Relaxed structures from a DFT study of a regular In-O bond near the interface of amorphous Al2O3 on amorphous In3GaZn2O8

They can include metastable forms and reference structures, such as a clean host or a free molecule. Learned potentials proposed many of the starting structures, and made any amorphous part.

A reaction's end (Al52Ga10H2In30O159Zn20), relaxed in HSE06:
273
Lattice="11 0 0 0 11 0 0 0 26.1985" pbc="T T T"
O 7.543 9.449 0.161
O 0.331 10.038 0.206
In 8.243 3.475 0.393
O 5.562 7.166 0.601
In 2.577 3.741 0.667
Zn 6.964 0.214 0.774
Zn 3.57 0.312 0.754
O 9.217 5.124 1.027
Ga 5.718 5.184 1.014
O 5.96 3.108 1.115
In 3.457 7.45 1.12
O 1.316 7.683 1.141
In 9.331 9.007 1.112
O 3.861 5.226 1.411
In 0.091 5.975 1.432
Zn 0.053 2.382 1.616
O 9.178 2.208 1.712
O 3.26 9.669 1.778
O 3.289 2.008 1.903
H 6.321 7.627 1.875
Zn 1.311 9.693 1.955
O 1.037 3.95 2.271
O 5.928 0.012 2.433
O 9.575 7.382 2.384
O 6.899 8.092 2.545
H 6.678 9.028 2.461
O 0.866 0.78 2.599
O 8.837 10.434 2.598
O 6.472 5.514 2.717
Zn 8.418 5.695 2.724
In 5.351 2.033 2.769
O 4.018 7.301 3.167
Zn 4.29 5.159 3.44
Ga 10.305 0.068 3.501
Ga 2.347 1.561 3.488
Zn 8.882 2.716 3.536
O 0.64 6.492 3.643
O 0.236 9.424 3.639
In 4.213 9.488 3.646
O 7.161 1.948 3.932
O 9.45 4.5 4.024
Ga 10.24 7.701 4.115
O 4.753 3.431 4.151
O 3.601 0.436 4.29
In 0.679 4.439 4.315
Zn 2.397 7.07 4.314
In 7.255 10.762 4.286
O 10.003 1.461 4.61
In 6.43 7.089 4.596
O 5.932 9.186 4.715
O 2.748 5.237 4.796
O 1.759 2.584 4.899
O 8.538 7.197 4.985
O 2.898 8.712 5.231
Zn 1.143 9.487 5.405
In 6.324 2.947 5.594
O 6.86 5.061 5.644
O 8.832 10.195 5.644
O 10.831 8.092 5.903
Zn 4.407 0.573 6.06
O 6.451 0.67 6.108
In 8.966 5.003 6.052
O 5.115 6.92 6.238
In 3.096 3.915 6.261
O 0.138 4.881 6.283
In 9.137 1.092 6.508
Zn 1.169 1.596 6.543
O 4.529 2.458 6.628
O 8.127 3.02 6.756
In 8.897 8.423 6.856
O 1.159 10.668 6.881
Zn 0.393 6.589 7.077
In 3.931 8.314 7.095
Zn 5.851 5.481 7.286
O 10.6 2.077 7.486
O 9.35 6.422 7.635
O 4.352 10.334 7.596
O 2.125 2.829 7.776
O 1.799 7.783 7.864
O 7.184 8.762 7.979
In 6.469 10.786 8.047
O 4.156 4.74 8.091
Ga 0.938 9.478 8.234
O 8.385 0.598 8.442
In 4.014 2.549 8.711
O 10.189 9.138 8.788
In 7.772 2.806 8.853
O 6.809 4.85 8.909
O 5.963 1.741 8.969
In 0.358 3.022 9.118
Zn 8.626 5.611 9.244
O 4.385 8.053 9.202
O 9.423 3.858 9.727
Zn 2.268 7.524 9.804
O 1.839 9.659 9.841
In 6.554 8.152 9.867
In 3.974 10.107 9.857
O 3.297 1.062 9.977
In 4.797 5.239 10.038
In 9.261 0.127 10.242
O 6.085 10.177 10.196
O 10.893 1.32 10.342
Ga 10.135 8.076 10.344
O 1.777 3.801 10.402
O 8.491 7.209 10.412
O 0.513 6.941 10.642
Zn 1.548 0.459 10.661
O 4.583 3.294 10.724
O 7.959 1.708 10.924
Zn 5.943 1.701 10.958
O 3.19 6.345 11.047
O 5.988 6.528 11.134
O 9.825 9.532 11.531
Ga 2.949 2.854 11.575
In 9.2 3.007 11.893
In 1.386 5.367 11.857
O 3.718 9.544 12.019
Zn 7.837 6.434 12.16
O 2.099 1.376 12.306
In 4.465 7.493 12.294
O 10.826 4.023 12.45
O 7.938 4.574 12.642
O 5.34 1.232 12.707
O 6.209 8.55 12.735
Zn 5.514 10.343 12.793
O 2.877 4.174 12.852
O 10.022 1.425 13.31
Ga 9.905 8.983 13.314
O 8.678 7.603 13.518
Ga 0.842 1.466 13.601
In 2.454 9.452 13.659
O 0.607 8.405 13.756
O 0.858 5.7 14.015
O 3.394 7.531 14.011
Ga 5.899 2.04 14.227
Al 10.95 4.237 14.175
O 5.667 3.885 14.269
Al 7.502 4.22 14.31
Zn 3.839 4.484 14.385
O 7.704 2.425 14.473
In 7.109 8.525 14.606
O 1.353 10.975 14.559
O 0.938 2.901 14.745
O 6.346 10.472 14.689
O 9.41 9.95 14.834
Al 0.727 7.109 14.965
O 9.447 4.49 15.083
In 9.143 1.093 15.213
O 7.272 5.696 15.385
O 3.048 9.382 15.729
O 5.247 1.577 15.948
O 4.037 5.774 15.917
O 10.186 7.268 15.877
Al 3.622 7.634 15.857
Al 8.96 5.976 15.977
O 5.608 7.681 15.953
O 1.906 6.883 16.223
Al 6.146 0.07 16.309
O 3.005 3.534 16.289
Al 9.748 8.977 16.314
Al 1.812 10.536 16.263
Al 5.752 5.859 16.408
Al 1.219 2.651 16.505
O 8.06 8.486 16.628
O 10.383 2.073 16.685
Al 2.368 5.198 16.704
O 7.828 0.414 16.793
O 2.047 1.151 16.882
O 0.277 9.733 16.932
Al 4.533 2.877 16.963
O 0.643 4.324 17.042
O 5.722 4.191 17.237
Al 9.771 3.597 17.377
O 5.484 9.852 17.401
Al 6.519 8.28 17.495
O 8.885 5.181 17.561
O 8.034 2.905 17.82
O 3.832 7.758 17.866
O 6.607 6.417 17.972
Al 7.255 4.472 18.116
O 2.574 10.273 18.218
Al 7.905 1.251 18.341
Al 4.064 9.413 18.335
O 4.19 2.048 18.458
O 2.528 5.313 18.455
Al 2.531 1.149 18.708
Al 0.818 9.634 18.668
O 1.416 2.586 18.808
Al 2.682 6.974 18.948
Al 1.081 4.385 19.076
O 6.454 0.636 19.156
O 10.191 3.511 19.174
O 1.307 8.018 19.164
O 6.789 8.556 19.248
O 10.132 9.109 19.263
O 9.313 0.908 19.36
O 0.021 5.775 19.446
Al 10.872 1.869 19.532
O 0.76 0.217 19.56
Al 7.187 6.829 19.697
O 7.472 4.766 19.872
Al 9.413 5.061 19.937
Al 10.64 7.458 19.906
Al 5.057 1.573 19.963
O 8.899 6.83 20.031
O 4.497 9.389 20.13
Al 9.462 10.376 20.249
Al 6.348 10.022 20.275
O 3.326 0.911 20.395
O 3.406 6.796 20.544
O 1.809 4.331 20.904
O 5.905 6.417 20.88
O 5.883 2.863 20.969
O 7.946 10.235 21.044
O 0.417 1.913 21.272
Al 6.113 4.66 21.316
Al 4.794 7.797 21.281
O 5.542 0.396 21.37
Al 0.923 0.198 21.46
O 2.055 9.837 21.546
Al 3.763 10.515 21.461
O 9.812 4.646 21.616
Al 2.916 5.515 21.642
O 0.124 7.442 21.619
O 10.382 10.41 21.73
O 6.131 8.824 21.946
Al 1.342 3.109 22.083
O 4.331 4.596 22.225
Al 6.482 1.699 22.294
Al 1.666 8.162 22.385
Al 0.082 5.759 22.509
O 3.587 8.256 22.579
Al 7.526 9.594 22.627
O 8.14 2.3 22.682
O 7.152 4.85 22.826
O 1.851 6.31 22.801
O 2.726 2.42 23.004
Al 8.803 4.11 22.972
O 0.601 4.046 23.332
O 3.945 10.923 23.27
O 0.983 0.413 23.42
O 8.935 8.896 23.445
Al 10.412 9.988 23.421
O 6.995 0.088 23.54
Al 4.108 3.399 23.515
O 5.545 2.372 23.681
O 9.777 5.883 23.744
Al 2.612 0.857 23.863
O 0.705 8.798 23.86
O 4.968 6.435 24.137
Al 8.527 1.502 24.239
Al 6.506 5.733 24.231
Al 4.079 7.89 24.208
Al 5.377 10.796 24.312
Al 9.211 7.378 24.391
O 9.801 0.306 24.548
O 9.317 3.347 24.592
O 7.517 7.088 24.798
O 5.329 9.091 24.769
Al 0.053 3.805 24.966
O 3.978 3.367 25.298
Al 0.499 0.566 25.352
O 2.779 8.044 25.364
O 2.317 0.59 25.534
O 7.439 1.759 25.63
Al 5.648 2.531 25.576
O 6.562 4.58 25.574
Al 0.967 8.395 25.632
Al 6.504 8.198 25.725
O 5.16 0.721 25.817
O 10.206 7.766 25.785
O 0.412 2.282 25.852
O 0.995 4.896 25.981

A reaction's end (Al52Ga10H2In30O159Zn20), relaxed in HSE06:
273
Lattice="11 0 0 0 11 0 0 0 26.1985" pbc="T T T"
O 0.337 10.059 0.17
In 8.193 3.56 0.263
O 7.566 9.508 0.33
In 2.57 3.727 0.639
Zn 3.482 0.342 0.715
O 5.559 7.269 0.663
O 9.411 4.989 1.015
Ga 5.728 5.341 0.996
Zn 7.762 0.512 1.136
O 5.939 3.176 1.058
In 3.47 7.502 1.1
O 1.315 7.737 1.128
In 9.43 8.992 1.05
O 3.863 5.236 1.394
In 0.181 5.982 1.411
O 8.952 2.146 1.647
Zn 10.892 2.391 1.602
H 5.596 10.609 1.627
O 3.32 9.688 1.774
O 3.269 2.006 1.914
Zn 1.327 9.735 1.948
O 6.038 0.211 2.231
O 1.028 3.863 2.255
O 9.461 7.4 2.38
H 6.74 8.487 2.48
O 8.9 10.469 2.493
O 0.735 0.775 2.551
O 6.626 5.555 2.637
In 5.293 2.2 2.729
Zn 8.569 5.572 2.66
O 3.828 7.235 3.175
Ga 2.222 1.511 3.434
Zn 4.018 5.14 3.397
O 6.45 8.633 3.388
Zn 8.755 2.577 3.554
O 0.557 6.411 3.582
O 0.263 9.376 3.634
Ga 10.277 10.975 3.595
In 4.118 9.307 3.727
O 7.006 1.79 3.928
O 9.41 4.339 3.997
Ga 10.194 7.649 4.107
O 3.289 0.27 4.243
O 4.703 3.515 4.198
In 0.604 4.344 4.312
In 6.533 6.717 4.432
Zn 2.254 7.002 4.429
In 7.139 10.558 4.446
O 9.91 1.4 4.64
O 2.616 5.165 4.815
O 1.703 2.527 4.883
O 8.558 7.025 4.986
O 5.337 9.857 5.289
O 2.884 8.554 5.372
Zn 1.156 9.404 5.439
O 8.889 10.028 5.511
O 6.861 4.87 5.579
In 6.378 2.791 5.688
O 10.821 8.003 5.865
Zn 4.24 0.385 5.969
In 3.171 3.751 6.142
In 8.958 4.93 6.064
O 5.327 6.908 6.085
O 6.935 0.739 6.302
O 0.069 4.825 6.27
Zn 1.149 1.525 6.549
In 9.078 0.998 6.571
O 4.546 2.206 6.552
O 8.177 3.061 6.856
In 8.89 8.348 6.87
In 4.407 8.48 6.939
O 1.127 10.602 6.894
Zn 0.345 6.504 7.111
Zn 5.895 5.428 7.214
O 10.586 1.999 7.494
O 9.289 6.381 7.647
O 2.142 2.773 7.731
O 4.387 10.437 7.743
O 4.223 4.611 7.936
O 7.111 8.788 7.902
O 1.591 7.679 7.962
Ga 0.877 9.4 8.244
In 6.491 10.852 8.179
O 8.429 0.583 8.598
In 4.009 2.453 8.665
O 10.115 9.086 8.783
In 7.81 2.818 8.914
O 6.786 4.893 8.901
O 5.986 1.789 9.022
O 4.467 7.96 9.03
In 0.339 2.994 9.1
Zn 8.609 5.61 9.285
O 9.43 3.878 9.787
Zn 2.14 7.452 9.784
In 6.531 8.088 9.799
O 1.796 9.636 9.842
In 3.917 10.019 9.832
In 4.736 5.278 9.91
O 3.318 1.024 9.995
O 6.048 10.088 10.284
In 9.25 0.195 10.423
O 10.912 1.338 10.384
O 1.695 3.841 10.396
O 8.434 7.217 10.434
Ga 10.077 8.091 10.368
Zn 1.563 0.452 10.658
O 4.51 3.344 10.662
O 0.426 6.954 10.766
O 7.922 1.788 11.018
Zn 5.885 1.869 11.009
O 3.148 6.351 10.98
O 5.931 6.5 11.118
Ga 2.893 2.906 11.54
O 9.8 9.534 11.582
In 1.33 5.389 11.905
In 9.172 3.075 11.988
O 3.702 9.467 11.964
Zn 7.755 6.498 12.211
O 2.098 1.414 12.295
In 4.439 7.425 12.298
Zn 5.576 10.287 12.506
O 10.785 4.076 12.572
O 5.34 1.161 12.676
O 7.893 4.631 12.726
O 2.858 4.22 12.824
O 6.184 8.493 12.787
O 10.031 1.428 13.325
Ga 9.918 8.964 13.358
Ga 0.857 1.47 13.607
O 8.66 7.616 13.569
In 2.477 9.437 13.643
O 0.615 8.395 13.797
O 3.379 7.52 14.011
O 0.909 5.693 14.111
Ga 5.92 1.849 14.248
O 5.561 3.726 14.26
Al 7.294 4.172 14.302
Al 10.997 4.238 14.299
Zn 3.761 4.375 14.424
O 7.7 2.422 14.469
O 1.381 10.963 14.531
In 7.106 8.622 14.623
O 6.399 10.592 14.688
O 0.984 2.874 14.782
O 9.414 9.959 14.858
Al 0.738 7.121 15.027
In 9.166 1.109 15.239
O 9.58 4.437 15.347
O 7.261 5.604 15.422
O 3.083 9.389 15.716
O 4.04 5.778 15.903
O 10.179 7.273 15.911
Al 3.638 7.64 15.852
O 5.624 7.685 15.946
O 5.269 1.56 16.006
Al 8.944 5.981 16.025
Al 1.839 10.535 16.237
O 3.032 3.54 16.292
O 1.929 6.922 16.278
Al 9.749 8.988 16.339
Al 6.189 0.077 16.355
Al 5.737 5.87 16.434
Al 1.249 2.647 16.561
O 8.056 8.494 16.636
O 10.415 2.071 16.722
Al 2.39 5.216 16.712
O 7.873 0.416 16.826
O 2.087 1.139 16.867
O 0.302 9.738 16.911
Al 4.551 2.878 16.974
O 0.698 4.355 17.037
Al 9.781 3.669 17.262
O 5.709 4.207 17.267
O 5.505 9.85 17.407
Al 6.519 8.278 17.506
O 8.878 5.246 17.647
O 8.04 2.941 17.777
O 3.867 7.764 17.875
O 6.592 6.439 17.983
Al 7.252 4.487 18.13
O 2.595 10.271 18.217
Al 7.92 1.3 18.345
Al 4.083 9.419 18.339
O 4.182 2.058 18.466
O 2.558 5.326 18.465
Al 0.835 9.652 18.645
Al 2.534 1.143 18.7
O 1.434 2.603 18.747
Al 2.688 6.993 18.939
Al 1.082 4.408 19.048
O 10.212 3.547 19.113
O 6.46 0.672 19.152
O 1.315 8.043 19.157
O 10.135 9.139 19.23
O 6.799 8.576 19.258
O 9.317 0.943 19.365
O 0.04 5.809 19.431
O 0.781 0.25 19.509
Al 10.874 1.905 19.473
Al 7.192 6.847 19.706
O 7.456 4.788 19.883
Al 9.421 5.087 19.874
Al 10.644 7.486 19.889
Al 5.046 1.595 19.96
O 8.906 6.857 20.024
O 4.511 9.415 20.134
Al 9.458 10.399 20.226
Al 6.356 10.049 20.272
O 3.317 0.925 20.404
O 3.401 6.833 20.546
O 1.805 4.349 20.889
O 5.904 6.452 20.887
O 5.859 2.899 20.958
O 7.952 10.26 21.043
O 0.434 1.942 21.221
Al 6.101 4.698 21.319
Al 4.795 7.826 21.281
Al 0.943 0.231 21.399
O 5.545 0.425 21.372
O 2.057 9.857 21.528
Al 3.765 10.529 21.467
O 9.801 4.668 21.576
Al 2.908 5.535 21.625
O 0.124 7.477 21.601
O 10.403 10.443 21.686
O 6.133 8.853 21.959
Al 1.33 3.135 22.072
O 4.325 4.626 22.217
Al 6.454 1.753 22.267
Al 1.675 8.179 22.363
Al 0.067 5.785 22.471
O 3.595 8.289 22.583
Al 7.536 9.614 22.625
O 8.118 2.317 22.657
O 7.142 4.892 22.833
O 1.84 6.329 22.782
Al 8.789 4.131 22.935
O 2.72 2.453 23.001
O 0.576 4.066 23.32
O 3.938 10.938 23.273
O 0.964 0.443 23.4
O 8.969 8.945 23.418
Al 10.449 10.034 23.377
Al 4.108 3.434 23.512
O 7.013 0.108 23.558
O 5.541 2.397 23.679
O 9.764 5.932 23.702
Al 2.601 0.886 23.849
O 0.724 8.832 23.833
O 4.963 6.455 24.138
Al 8.421 1.429 24.185
Al 6.537 5.838 24.225
Al 4.113 7.931 24.209
Al 5.375 10.818 24.332
Al 9.222 7.428 24.352
O 9.772 0.324 24.525
O 9.284 3.426 24.561
O 7.524 7.216 24.801
O 5.36 9.121 24.795
Al 0.014 3.855 24.959
Al 0.447 0.62 25.323
O 3.982 3.394 25.292
O 2.794 8.087 25.351
O 2.247 0.694 25.523
O 7.408 1.777 25.606
Al 5.587 2.443 25.593
O 6.649 4.787 25.631
Al 0.991 8.424 25.591
O 10.25 7.748 25.745
O 5.025 0.742 25.778
Al 6.536 8.295 25.824
O 0.293 2.318 25.864
O 1.045 4.911 25.951
